Relaxed structures: amorphous SiO2/HfO2 with an oxide layer of 75% Ti and 25% Sc

Each slab has the added oxide between SiO2 below and HfO2 above. Learned potentials melted, quenched and relaxed it. DFT then relaxed only its middle, for up to 12 steps.

A slab (Hf24O111Sc2Si24Ti6), relaxed in r2SCAN:
167
Lattice="10.5 0 0 0 10.5 0 0 0 29" pbc="T T F"
O 0.204 5.249 5.301
O 2.096 7.242 5.434
O 9.776 2.42 5.556
O 7.37 8.236 5.639
O 7.091 1.838 5.702
O 10 7.893 5.657
O 4.869 7.239 5.77
O 8.949 10.359 5.765
Si 0.604 6.722 5.922
Si 10.411 3.842 6.138
Si 8.625 1.405 6.188
Si 8.78 8.806 6.238
O 4.255 3.054 6.306
Si 3.409 7.758 6.279
O 3.461 9.398 6.303
Si 6.324 7.329 6.492
Si 5.748 2.313 6.589
O 1.421 3.504 6.721
O 7.015 5.874 6.681
O 5.224 0.851 7.11
O 9.135 4.276 7.051
Si 2.862 2.906 7.228
Si 3.783 0.12 7.335
O 2.651 1.291 7.297
O 6.499 3.457 7.461
Si 7.624 4.631 7.505
O 0.657 6.54 7.539
O 8.755 1.414 7.831
O 3.221 7.095 7.757
O 8.639 8.682 7.886
O 6.136 8.044 7.956
Si 1.826 6.92 8.58
O 3.176 3.6 8.686
Si 7.291 8.768 8.846
O 3.758 9.966 8.796
O 7.843 4.937 9.069
O 7.026 10.352 9.093
O 1.618 8.428 9.249
Si 8.165 0.972 9.344
O 1.901 5.755 9.675
Si 2.58 9.597 9.902
O 7.661 2.372 9.978
Si 2.812 4.455 9.99
O 1.915 0.553 10.264
O 7.74 8.153 10.256
Si 7.852 3.957 10.359
O 8.908 0.079 10.573
O 1.943 3.335 10.725
O 4.107 5.033 10.746
O 9.251 4.043 11.169
O 6.644 4.527 11.235
Si 1.786 1.827 11.271
O 3.017 8.949 11.351
Si 8.31 9.235 11.352
O 0.262 1.875 11.815
Si 5.318 5.256 11.795
O 5.529 6.83 12.194
O 9.498 8.483 12.175
Si 10.073 3.265 12.332
O 7.005 9.412 12.334
O 2.846 1.784 12.501
Si 2.54 8.754 12.909
O 0.687 4.231 12.988
O 4.966 4.358 13.101
O 1.337 7.579 13.126
Ti 5.931 8.292 13.312
O 9.058 2.713 13.476
Si 10.241 7.861 13.453
O 1.798 10.076 13.478
O 3.904 8.456 13.778
O 7.431 4.755 13.999
O 9.598 6.392 14.013
O 6.196 2.201 14.117
Ti 2.325 1.256 14.151
Si 6.087 3.819 14.177
O 7.142 7.373 14.282
Sc 0.814 5.099 14.666
Si 8.038 6.089 14.688
O 10.058 8.768 14.755
O 5.923 9.695 14.922
O 3.757 0.804 14.971
O 8.469 0.506 15.093
Ti 9.224 2.301 15.205
Ti 6.745 0.844 15.32
O 0.571 1.234 15.332
O 2.399 3.064 15.364
O 5.363 4.34 15.537
O 10.367 3.743 15.661
O 2.463 5.792 15.832
Sc 4.058 9.52 15.752
Ti 3.607 4.347 15.888
Ti 0.236 9.931 15.94
O 7.674 2.717 16.067
O 1.962 9.38 16.169
O 8.166 5.934 16.269
Hf 1.106 2.567 17.034
O 6.647 0.647 17.296
O 9.693 9.746 17.438
O 9.752 2.126 17.589
O 4.102 10.466 17.596
O 3.604 4.275 17.658
O 3.77 7.749 17.739
O 1.059 4.428 17.9
O 1.443 0.766 17.963
O 6.228 4.15 17.99
O 1.216 7.698 18.03
O 6.695 7.763 18.036
Hf 7.599 2.465 18.105
Hf 2.437 6.072 18.108
Hf 7.478 5.777 18.171
Hf 2.423 9.425 18.279
Hf 7.686 9.594 18.345
O 9.251 6.281 18.944
O 8.489 4.025 18.986
O 8.317 0.922 19.215
Hf 10.287 0.688 19.336
Hf 4.797 0.696 19.419
Hf 4.823 4.027 19.432
Hf 5.05 7.721 19.4
O 3.721 2.35 19.469
Hf 10.345 4.368 19.492
Hf 10.368 7.772 19.524
O 3.83 5.94 19.555
O 6.228 2.346 19.816
O 8.956 9.111 19.766
O 6.255 9.565 19.829
O 0.614 2.496 19.897
O 1.118 5.984 19.95
O 6.335 6.012 19.915
O 3.73 9.405 19.85
O 1.044 9.548 19.89
O 5.108 0.71 21.576
O 10.36 0.711 21.575
O 5.108 4.21 21.578
O 10.359 4.21 21.572
O 5.109 7.709 21.574
O 10.358 7.716 21.574
O 2.388 0.715 21.769
O 7.638 0.708 21.774
O 2.387 4.213 21.771
O 7.635 4.207 21.771
O 2.386 7.715 21.766
O 7.636 7.711 21.773
Hf 1.273 2.463 22.057
Hf 6.522 2.457 22.061
Hf 1.273 5.965 22.055
Hf 6.523 5.959 22.059
Hf 1.27 9.465 22.055
Hf 6.522 9.46 22.06
Hf 3.856 0.711 23.161
Hf 9.11 0.709 23.163
Hf 3.859 4.212 23.162
Hf 9.11 4.209 23.158
Hf 3.856 7.713 23.158
Hf 9.109 7.712 23.16
O 5.153 2.46 23.534
O 10.404 2.463 23.531
O 5.155 5.964 23.534
O 10.405 5.964 23.528
O 5.147 9.46 23.528
O 10.4 9.465 23.53
O 2.711 2.464 23.586
O 7.963 2.46 23.588
O 2.713 5.965 23.581
O 7.965 5.959 23.583
O 2.706 9.464 23.585
O 7.958 9.46 23.593

A slab (Hf24O111Sc2Si24Ti6), relaxed in r2SCAN:
167
Lattice="10.5 0 0 0 10.5 0 0 0 29" pbc="T T F"
O 7.592 0.254 5.36
O 5.003 0.852 5.351
O 8.409 8.034 5.365
O 2.281 0.068 5.637
O 10.147 10.115 5.586
O 7.334 5.437 5.738
O 4.732 4.597 5.8
O 6.743 2.852 5.906
Si 8.635 9.6 5.888
Si 6.46 1.243 6.021
Si 3.574 0.929 6.149
O 3.147 2.494 6.104
O 2.041 4.934 6.074
O 9.927 5.965 6.17
Si 8.407 6.592 6.196
Si 6.264 4.363 6.356
Si 3.355 4.049 6.489
Si 0.918 10.482 6.535
Si 0.693 5.272 6.941
O 0.814 1.424 7.257
O 8.428 9.501 7.497
O 3.861 0.274 7.624
O 6.341 0.931 7.613
O 0.218 3.897 7.606
O 7.872 6.981 7.688
O 0.94 9.397 7.739
O 5.873 8.886 7.804
O 6.105 4.55 7.987
O 3.555 4.084 8.114
O 1.153 6.205 8.169
Si 7.405 8.448 8.193
Si 0.314 2.493 8.347
Si 5.293 10.36 8.265
Si 1.264 7.87 8.581
O 9.287 2.164 8.741
Si 4.897 4.13 9.028
O 2.789 7.781 9.165
O 1.227 2.544 9.712
O 0.079 7.963 9.683
O 7.848 8.478 9.73
O 4.5 5.598 9.825
O 5.273 10.495 9.849
Si 8.993 1.376 10.143
O 4.965 3.036 10.175
O 9.602 10.363 10.162
Si 3.755 6.97 10.257
Si 9.347 8.77 10.306
O 7.417 1.338 10.381
O 4.831 8.088 10.837
Si 6.249 0.446 11.041
O 9.748 2.199 11.32
Si 0.852 2.471 11.31
O 2.947 7.022 11.729
Si 5.287 2.945 11.779
O 9.159 8.285 11.862
O 6.878 9.768 11.916
O 1.611 1.238 12.034
O 6.664 3.72 12.015
O 5.409 1.363 12.064
O 1.183 3.846 12.129
Si 3.924 8.289 12.214
O 3.182 9.725 12.327
Si 8.17 9.289 12.729
O 4.228 3.482 12.879
O 8.528 5.151 13.042
O 9.187 10.459 13.097
Si 2.327 0.311 13.168
Si 7.072 4.577 13.332
O 5.936 5.778 13.501
O 4.755 8.169 13.582
Si 0.856 4.055 13.721
O 7.649 8.324 13.897
Sc 9.143 6.695 14.045
O 10.458 2.747 14.076
O 1.249 10.017 14.101
O 3.153 1.314 14.175
O 0.474 5.596 14.157
Ti 9.719 1.105 14.402
Ti 6.098 7.309 14.462
Ti 3.79 2.991 14.563
O 6.834 3.679 14.698
O 2.257 4.021 14.658
O 8.003 1.329 14.858
O 7.667 6.298 15.293
O 9.884 7.989 15.577
O 1.903 7.476 15.707
Ti 0.82 8.97 15.671
O 10.274 0.391 15.989
Ti 6.922 2.126 16.023
O 4.592 3.995 15.976
Ti 1.419 5.673 16.012
O 5.307 7.03 16.136
O 5.247 1.414 16.207
O 0.244 4.233 16.259
Sc 6.485 5.108 16.282
O 7.635 3.592 17.183
O 7.689 1.185 17.507
O 2.79 5.604 17.466
O 0.398 6.157 17.616
O 0.541 9.167 17.617
O 3.202 9.427 17.713
O 5.644 9.455 17.682
O 2.783 2.287 17.787
Hf 9.6 4.291 17.823
O 8.319 6.029 17.833
Hf 4.519 7.794 17.845
O 8.431 9.225 17.842
Hf 9.637 0.412 17.91
Hf 4.011 3.957 17.93
Hf 4.497 0.672 18.068
O 10.108 2.364 18.193
O 5.522 5.378 18.227
Hf 9.633 7.659 18.155
O 5.371 2.665 18.596
Hf 7.208 2.229 19.229
Hf 1.463 2.35 19.316
Hf 1.728 5.925 19.294
Hf 1.872 9.345 19.267
Hf 6.997 9.416 19.268
O 0.625 0.471 19.379
O 0.521 4.269 19.388
Hf 7.057 5.964 19.389
O 5.876 7.656 19.363
O 5.88 0.56 19.584
O 3.169 7.528 19.572
O 0.578 7.646 19.631
O 3.134 0.568 19.749
O 8.11 4.098 19.741
O 8.432 0.567 19.794
O 3.057 4.185 19.754
O 8.371 7.597 19.818
O 1.954 2.344 21.41
O 7.203 2.347 21.421
O 1.951 5.848 21.414
O 7.199 5.85 21.427
O 1.95 9.339 21.41
O 7.197 9.343 21.423
O 4.483 2.343 21.611
O 9.73 2.345 21.615
O 4.481 5.843 21.608
O 9.728 5.845 21.615
O 4.479 9.341 21.616
O 9.726 9.341 21.619
Hf 3.369 0.592 21.893
Hf 8.618 0.593 21.904
Hf 3.368 4.093 21.892
Hf 8.615 4.094 21.907
Hf 3.364 7.591 21.895
Hf 8.612 7.593 21.909
Hf 0.708 2.341 22.998
Hf 5.953 2.342 23.005
Hf 0.702 5.842 23
Hf 5.947 5.842 23.008
Hf 0.706 9.339 23
Hf 5.951 9.341 23.008
O 2.001 0.59 23.364
O 4.806 0.594 23.427
O 7.248 0.595 23.376
O 10.061 0.593 23.427
O 2.001 4.088 23.367
O 4.804 4.095 23.424
O 7.247 4.09 23.382
O 10.06 4.095 23.429
O 2.001 7.595 23.374
O 4.804 7.589 23.427
O 7.247 7.597 23.387
O 10.058 7.59 23.431

A slab (Hf24O111Sc2Si24Ti6), relaxed in r2SCAN:
167
Lattice="10.5 0 0 0 10.5 0 0 0 29" pbc="T T F"
O 1.678 7.81 5.214
O 2.26 10.498 5.447
O 1.025 2.388 5.657
O 1.518 5.007 5.712
O 9.948 6.637 5.679
O 4.038 8.484 5.866
O 7.526 5.428 5.985
Si 1.042 6.544 5.996
Si 2.509 8.99 5.972
Si 2.102 1.363 6.322
O 3.497 2.172 6.312
O 5.216 6.1 6.347
O 5.747 3.474 6.387
Si 0.705 3.779 6.432
O 9.637 4.157 6.405
O 5.687 0.768 6.472
Si 9.001 5.64 6.534
Si 6.244 4.941 6.833
Si 4.978 2.168 6.927
Si 4.938 7.596 6.875
O 6.199 8.6 7.147
O 2.074 9.091 7.525
O 1.365 6.654 7.595
Si 6.011 10.142 7.614
O 1.629 1.094 7.871
O 0.963 3.523 8.034
O 8.922 6.267 8.026
O 4.189 7.248 8.243
O 7.383 0.137 8.281
O 9.574 1.588 8.33
O 6.573 4.87 8.44
Si 1.471 7.997 8.52
O 4.911 2.234 8.57
O 4.709 10.22 8.639
Si 0.591 2.062 8.674
O 10.448 8.305 8.947
Si 8.236 1.189 9.149
O 7.439 2.565 9.255
Si 9.414 7.112 9.291
Si 4.557 1.012 9.601
Si 6.902 3.976 9.758
Si 3.806 7.177 9.797
O 2.31 7.791 9.87
O 8.165 7.723 10.156
O 0.854 2.074 10.266
O 3.787 5.669 10.322
O 10.18 6.064 10.271
O 3.185 0.992 10.43
O 8.68 0.697 10.636
O 5.574 3.8 10.641
O 5.74 0.935 10.718
O 8.072 4.573 10.722
O 4.804 8.082 10.668
Si 2.161 1.985 11.249
O 2.944 3.405 11.247
Si 4.202 4.408 11.237
Si 9.332 5.307 11.419
Si 8.151 7.875 11.783
Si 8.676 0.233 12.162
Si 5.101 8.342 12.227
O 9.052 9.159 12.202
Si 5.606 0.704 12.303
O 10.339 4.459 12.333
O 8.714 6.482 12.409
O 6.698 8.125 12.4
O 4.774 9.873 12.621
O 1.741 1.472 12.715
O 4.574 4.822 12.733
O 7.163 0.492 12.821
O 4.98 1.935 13.105
O 4.296 7.397 13.207
O 9.437 1.02 13.367
Ti 0.466 5.018 13.989
Ti 4.7 5.884 14.193
Sc 0.766 1.13 14.389
O 0.544 6.817 14.376
O 1.895 4.047 14.546
O 7.085 3.329 14.665
Ti 5.448 2.538 14.763
O 6.396 6.296 14.841
Ti 7.987 0.7 14.862
O 0.498 9.717 14.872
O 9.679 4.423 15.022
O 8.132 9.477 15.135
O 4.526 4.116 15.209
Hf 7.849 4.996 15.464
O 3.516 6.361 15.483
O 6.272 0.978 15.567
Ti 0.17 8.138 15.556
Sc 6.848 8.127 15.899
Ti 2.893 3.475 15.966
O 8.724 6.903 15.955
O 4.864 8.64 15.958
O 9.002 1.47 16.122
O 4.158 1.963 16.093
O 1.626 1.944 16.2
Si 3.595 7.738 16.324
O 1.949 8.034 16.348
O 7.577 4.846 17.43
O 2.739 4.593 17.458
Hf 5.18 0.847 17.561
O 10.403 7.903 17.611
O 3.413 10.175 17.743
O 6.984 10.181 17.721
O 6.976 7.549 17.807
O 10.489 5.335 17.858
O 3.612 7.307 17.927
O 10.484 0.234 17.963
Hf 8.501 1.084 18.049
Hf 1.911 1.076 18.069
Hf 1.636 6.606 18.053
Hf 8.759 6.628 18.055
O 6.606 2.216 18.24
O 3.786 2.106 18.588
O 8.94 2.774 19.073
O 1.421 2.721 19.17
Hf 7.063 3.931 19.18
Hf 3.347 3.879 19.292
Hf 10.462 9.223 19.337
Hf 10.461 4.037 19.377
Hf 3.616 8.908 19.4
Hf 6.859 8.913 19.38
O 1.658 7.949 19.502
O 5.21 4.636 19.583
O 8.787 7.982 19.578
O 5.217 10.433 19.646
O 1.768 5.273 19.791
O 8.647 5.258 19.78
O 1.746 10.452 19.823
O 8.681 10.497 19.794
O 5.236 7.899 19.857
O 3.463 9.316 21.439
O 6.96 9.318 21.44
O 10.463 9.321 21.438
O 3.461 4.065 21.45
O 6.963 4.066 21.452
O 10.463 4.067 21.453
O 3.462 1.342 21.634
O 6.962 1.342 21.637
O 10.462 1.347 21.635
O 3.463 6.589 21.645
O 6.963 6.59 21.643
O 10.463 6.592 21.634
Hf 1.711 0.227 21.921
Hf 5.211 0.226 21.92
Hf 8.712 0.229 21.92
Hf 1.711 5.475 21.934
Hf 5.212 5.476 21.935
Hf 8.713 5.475 21.936
Hf 3.462 2.808 23.03
Hf 6.962 2.808 23.032
Hf 10.463 2.808 23.033
Hf 3.463 8.064 23.026
Hf 6.963 8.065 23.026
Hf 10.463 8.063 23.02
O 5.21 1.659 23.45
O 1.713 4.101 23.406
O 5.211 4.101 23.404
O 8.711 4.101 23.408
O 1.711 9.354 23.392
O 5.21 9.355 23.393
O 8.709 9.354 23.389
O 1.712 1.659 23.452
O 8.712 1.659 23.454
O 1.708 6.914 23.456
O 5.213 6.914 23.459
O 8.716 6.915 23.456

A slab (Hf24O111Sc2Si24Ti6), relaxed in r2SCAN:
167
Lattice="10.5 0 0 0 10.5 0 0 0 29" pbc="T T F"
O 5.72 2.302 5.247
O 0.426 2.668 5.182
O 3.056 2.138 5.304
O 8.345 2.953 5.334
O 6.562 4.777 5.813
Si 6.883 3.196 5.942
Si 9.728 3.36 6.042
Si 4.426 1.811 6.095
Si 1.737 2.535 6.138
O 4.343 6.039 6.137
O 10.031 4.957 6.168
O 3.531 8.483 6.215
O 1.696 6.511 6.316
O 4.562 0.267 6.471
Si 3.181 6.99 6.717
O 1.871 3.975 6.906
Si 5.746 5.693 6.861
Si 0.891 5.282 7.008
O 1.403 1.349 7.214
O 6.633 6.939 7.349
Si 4.098 9.515 7.338
O 4.299 2.592 7.518
O 6.863 2.815 7.537
O 9.836 2.84 7.597
O 9.449 0.381 8.072
Si 0.095 1.511 8.169
O 5.412 4.876 8.223
O 5.341 8.984 8.227
Si 5.512 3.273 8.337
O 3.284 7.019 8.352
O 7.892 8.933 8.399
O 0.522 5.616 8.546
O 2.936 9.624 8.49
Si 6.588 8.017 8.554
Si 8.546 10.188 9.215
Si 2.685 8.229 9.315
O 7.53 0.899 9.526
O 0.641 1.763 9.654
O 5.547 2.68 9.804
O 1.18 7.784 9.769
Si 0.612 6.254 10.018
O 6.29 7.322 9.982
Si 6.606 1.692 10.536
O 9.598 6.148 10.627
O 3.52 8.492 10.655
O 9.251 9.818 10.65
O 3.033 1.026 10.774
Si 1.521 1.602 10.989
O 1.619 5.506 11.045
O 5.701 0.524 11.199
O 5.438 5.149 11.338
Si 6.032 6.673 11.448
O 7.331 2.713 11.549
O 1.65 3.007 11.726
Si 4.268 0.95 11.794
O 0.787 0.478 11.873
Si 8.977 6.115 12.13
Si 9.777 10.429 12.104
O 7.493 6.733 12.152
Si 3.716 8.487 12.238
Si 1.884 4.497 12.318
O 4.541 2.434 12.411
O 5.046 7.572 12.416
Si 4.877 4.081 12.492
O 8.773 0.998 12.771
O 3.424 4.682 12.825
O 4.044 10.082 12.782
O 8.852 4.678 12.946
O 10.103 6.86 13.031
O 2.363 8.03 12.977
Ti 7.668 3.178 13.248
O 9.951 9.38 13.365
O 6.13 4.111 13.531
O 0.959 4.717 13.579
Ti 0.802 8.056 13.96
O 7.223 2.003 14.642
O 6.858 9.361 14.594
Sc 8.66 0.217 14.694
Ti 10.089 5.457 14.655
O 0.319 1.157 14.819
Sc 5.016 10.115 14.826
O 3.181 0.956 15.094
O 8.759 6.613 15.229
O 0.981 6.823 15.266
O 1.609 9.286 15.309
Si 1.647 0.408 15.374
O 4.237 8.434 15.437
O 9.625 3.903 15.471
Hf 7.447 7.915 15.897
O 4.997 2.973 15.995
O 8.941 9.331 16.202
O 1.978 3.459 16.326
O 6.199 6.402 16.316
O 5.722 0.509 16.517
O 8.645 1.381 16.496
Ti 6.689 2.096 16.498
Ti 2.921 7.94 16.495
Ti 3.41 2.362 16.569
Hf 10.432 2.457 16.557
O 1.5 0.961 16.915
O 3.402 6.227 17.125
Hf 5.349 5.269 17.608
O 6.693 3.54 17.797
O 3.228 9.131 17.816
O 7.04 8.853 17.903
Hf 8.823 10.212 18.04
O 0.191 3.851 18.062
Hf 1.928 4.937 18.105
O 3.697 1.186 18.158
O 3.717 3.819 18.151
O 0.16 9.238 18.182
O 7.189 1.05 18.532
O 10.086 1.315 18.577
Hf 5.405 10.429 18.619
O 1.166 6.604 18.72
Hf 1.781 10.383 18.724
O 5.903 6.342 19.078
O 8.83 6.801 19.559
Hf 7.107 7.755 19.738
Hf 0.004 7.863 19.713
Hf 3.653 2.585 19.811
Hf 6.908 2.75 19.753
Hf 0.135 2.789 19.795
O 1.846 1.518 19.923
O 5.289 1.378 20.042
O 8.757 9.352 20.028
O 1.873 4.065 20.058
O 5.542 9.188 20.116
O 8.76 3.505 20.19
O 5.318 3.889 20.226
O 1.637 9.19 20.259
O 0.053 2.74 21.866
O 3.556 2.74 21.863
O 7.063 2.737 21.867
O 0.053 7.991 21.856
O 3.554 7.992 21.856
O 7.058 7.987 21.858
O 0.053 0.018 22.05
O 7.056 0.015 22.047
O 3.557 0.018 22.052
O 0.051 5.265 22.058
O 3.553 5.264 22.059
O 7.056 5.264 22.059
Hf 1.801 4.15 22.349
Hf 1.803 9.403 22.336
Hf 5.305 9.401 22.34
Hf 8.804 9.397 22.336
Hf 8.803 4.147 22.353
Hf 5.304 4.152 22.35
Hf 0.053 1.483 23.446
Hf 3.556 1.486 23.445
Hf 7.057 1.48 23.445
Hf 0.052 6.739 23.442
Hf 3.551 6.74 23.443
Hf 7.054 6.737 23.445
O 1.806 2.777 23.82
O 5.303 2.778 23.82
O 8.805 2.774 23.828
O 1.8 8.031 23.808
O 5.3 8.032 23.814
O 8.804 8.029 23.814
O 1.804 0.336 23.865
O 5.308 0.336 23.868
O 8.802 0.331 23.866
O 1.801 5.59 23.873
O 5.303 5.592 23.872
O 8.802 5.588 23.875

A slab (Hf24O111Sc2Si24Ti6), relaxed in r2SCAN:
167
Lattice="10.5 0 0 0 10.5 0 0 0 29" pbc="T T F"
O 8.34 2.939 5.214
O 9.342 5.638 5.453
O 2.795 9.296 5.644
O 4.373 0.968 5.802
O 0.444 3.66 5.812
O 0.24 7.899 5.778
Si 9.357 4.074 5.9
O 2.63 5.498 5.918
O 7.881 7.636 6.175
O 5.598 9.187 6.224
O 5.832 3.13 6.342
Si 9.432 7.019 6.321
Si 4.148 9.952 6.349
O 2.979 3.093 6.419
Si 1.805 4.212 6.544
O 5.072 6.774 6.512
Si 1.552 8.604 6.517
Si 7.42 2.819 6.622
Si 4.413 2.364 6.65
Si 6.339 7.835 6.788
Si 3.541 6.37 6.967
O 8.438 3.956 7.298
O 2.469 7.542 7.381
O 0.802 9.751 7.381
O 7.462 1.465 7.555
O 9.897 6.681 7.861
O 3.784 10.035 7.942
O 1.189 4.68 8.001
O 4.423 2.023 8.239
O 3.766 5.393 8.242
O 6.7 7.83 8.366
Si 0.62 0.262 8.62
O 9.77 1.144 8.606
O 1.883 1.278 8.62
Si 3.447 0.871 8.803
Si 0.252 5.694 8.862
Si 8.202 1.289 9.01
Si 3.19 6.145 9.609
O 1.563 6.48 9.594
O 4.325 7.336 9.73
O 7.899 10.371 9.743
Si 5.984 7.315 9.769
O 7.874 2.588 9.927
O 0.528 9.796 9.924
O 9.968 5.013 10.12
O 6.576 5.87 10.192
O 3.549 0.49 10.35
Sc 7.477 4.263 10.85
O 6.377 8.486 10.826
O 3.384 5.21 10.921
Si 7.039 9.937 11.034
O 6 0.662 11.171
Si 0.615 9.51 11.499
Si 4.476 0.675 11.631
O 0.562 3.002 11.601
Si 10.476 4.517 11.642
O 2.011 8.731 11.77
O 9.957 8.522 12.077
O 0.777 0.438 12.263
O 4.172 2.12 12.252
O 8.983 4.462 12.344
O 1.055 5.447 12.408
O 7.774 9.907 12.477
O 6.478 3.53 12.646
Ti 2.921 5.629 12.602
O 4.259 9.929 12.646
Si 0.519 1.919 12.838
O 3.777 7.253 12.841
Si 3.171 8.747 12.862
Si 4.965 3.152 13.204
O 3.981 4.412 13.395
Ti 8.601 8.592 13.384
O 9.545 1.962 13.497
O 7.492 7.175 13.546
Sc 8.215 3.263 13.832
O 1.53 2.358 14.021
O 2.601 9.109 14.357
O 5.16 2.369 14.618
O 10.088 9.357 14.588
O 7.598 1.363 14.944
O 1.995 6.637 15.03
O 7.644 9.074 15.209
Hf 6.399 7.387 15.254
Ti 0.943 8.17 15.314
O 4.756 6.217 15.358
Si 6.363 2.15 15.659
O 7.133 3.615 15.727
Hf 8.891 0.035 15.759
Hf 1.786 2.514 15.975
O 2.841 4.168 16.082
O 3.117 1.123 16.165
Ti 3.224 5.895 16.189
O 10.175 7.242 16.203
Hf 3.388 9.727 16.152
O 0.024 1.262 16.316
O 9.78 4.649 16.301
O 7.356 6.189 16.377
O 5.104 8.639 16.499
O 1.636 9.011 16.727
O 5.965 1.373 16.969
Ti 7.989 4.643 17.079
Si 10.344 5.942 17.145
O 8.798 10.411 17.821
O 1.249 5.834 17.924
O 3.602 6.832 17.897
O 1.192 2.906 18.045
O 8.724 2.902 18.044
O 9.126 6.06 18.226
O 3.597 9.899 18.241
Hf 10.177 1.536 18.288
O 4.01 2.743 18.417
Ti 4.923 8.157 18.485
Hf 4.943 1.016 18.648
O 6.925 4.591 18.681
O 6.063 9.644 18.921
O 6.141 7.054 19.064
O 1.127 0.862 19.532
Hf 2.371 6.532 19.506
Hf 2.522 2.814 19.601
Hf 7.691 3.046 19.743
Hf 7.879 6.369 19.723
O 1.185 8.136 19.717
Hf 7.825 10.077 19.655
O 6.485 1.433 19.816
Hf 2.24 9.759 19.813
O 9.002 1.27 20.148
O 3.765 8.125 20.146
O 3.046 4.697 20.153
O 8.584 8.252 20.15
O 3.603 1.072 20.287
O 8.84 4.638 20.356
O 2.408 2.929 21.871
O 7.66 2.929 21.861
O 2.409 6.428 21.873
O 7.66 6.429 21.861
O 2.408 9.931 21.872
O 7.659 9.93 21.862
O 4.934 2.925 22.067
O 10.187 2.926 22.062
O 4.934 6.424 22.065
O 10.187 6.426 22.06
O 4.934 9.925 22.067
O 10.185 9.924 22.063
Hf 9.073 1.175 22.347
Hf 9.073 4.675 22.346
Hf 9.073 8.175 22.346
Hf 3.821 1.175 22.359
Hf 3.821 4.674 22.358
Hf 3.822 8.174 22.357
Hf 6.41 2.924 23.448
Hf 6.41 6.424 23.448
Hf 6.41 9.924 23.449
Hf 1.156 2.924 23.454
Hf 1.155 6.424 23.454
Hf 1.156 9.924 23.455
O 2.45 1.178 23.831
O 7.703 1.177 23.819
O 2.45 4.675 23.83
O 7.703 4.677 23.817
O 2.451 8.177 23.828
O 7.702 8.176 23.816
O 0.009 1.175 23.875
O 5.263 1.174 23.88
O 0.009 4.676 23.876
O 5.263 4.675 23.879
O 0.009 8.174 23.876
O 5.263 8.174 23.879
